Relaxed structures from a DFT study of gaseous SiF3(NEt2); name: (diethylamino)trifluorosilane

They can include metastable forms and fragments. An ion may have rearranged or come apart. Learned potentials proposed many of the starting structures.

The neutral form of SiF3(NEt2) (4 C, 3 F, 10 H, 1 N and 1 Si atoms, singlet), relaxed in ωB97X-D3(BJ):
19
pbc="F F F"
Si 0.68 -1.783 -0.794
F -0.184 -2.245 -2.038
F 0.577 -2.981 0.243
F 2.207 -1.711 -1.207
C 1.052 0.429 1.985
C 1.045 0.628 0.471
N 0.156 -0.297 -0.236
C -1.271 0.035 -0.238
C -1.634 1.083 -1.286
H 0.043 0.548 2.412
H 1.712 1.164 2.472
H 1.409 -0.581 2.243
H 0.747 1.66 0.221
H 2.064 0.503 0.073
H -1.566 0.378 0.769
H -1.852 -0.883 -0.423
H -2.708 1.326 -1.238
H -1.406 0.71 -2.296
H -1.072 2.017 -1.132

The cation of SiF3(NEt2) (4 C, 3 F, 10 H, 1 N and 1 Si atoms, charge +1, doublet), relaxed in ωB97X-D3(BJ):
19
pbc="F F F"
Si -1.131 -1.336 -0.641
F -1.709 -1.663 0.766
F -0.389 -2.54 -1.291
F -2.208 -0.729 -1.588
C -1.141 2.008 0.092
C -0.197 1.306 -0.908
N 0.094 -0.032 -0.424
C 1.357 -0.259 0.252
C 1.39 -1.458 1.186
H -1.343 3.019 -0.292
H -0.674 2.093 1.083
H -2.101 1.479 0.184
H -0.69 1.224 -1.889
H 0.75 1.856 -1.01
H 2.098 -0.37 -0.572
H 1.628 0.683 0.76
H 1.201 -2.406 0.66
H 2.396 -1.528 1.623
H 0.671 -1.345 2.01

The anion of SiF3(NEt2) (4 C, 3 F, 10 H, 1 N and 1 Si atoms, charge -1, doublet), relaxed in ωB97X-D3(BJ):
19
pbc="F F F"
Si 0.768 -1.79 -0.939
F -0.628 -2.086 -1.873
F 0.421 -3.015 0.119
F 2.357 -1.603 -0.357
C 1.138 0.381 1.942
C 1.022 0.668 0.44
N 0.177 -0.277 -0.265
C -1.233 0.065 -0.254
C -1.639 1.003 -1.397
H 0.145 0.371 2.423
H 1.758 1.141 2.452
H 1.597 -0.608 2.09
H 0.628 1.694 0.294
H 2.03 0.657 0
H -1.494 0.536 0.716
H -1.834 -0.853 -0.32
H -2.709 1.274 -1.338
H -1.453 0.505 -2.36
H -1.049 1.936 -1.373
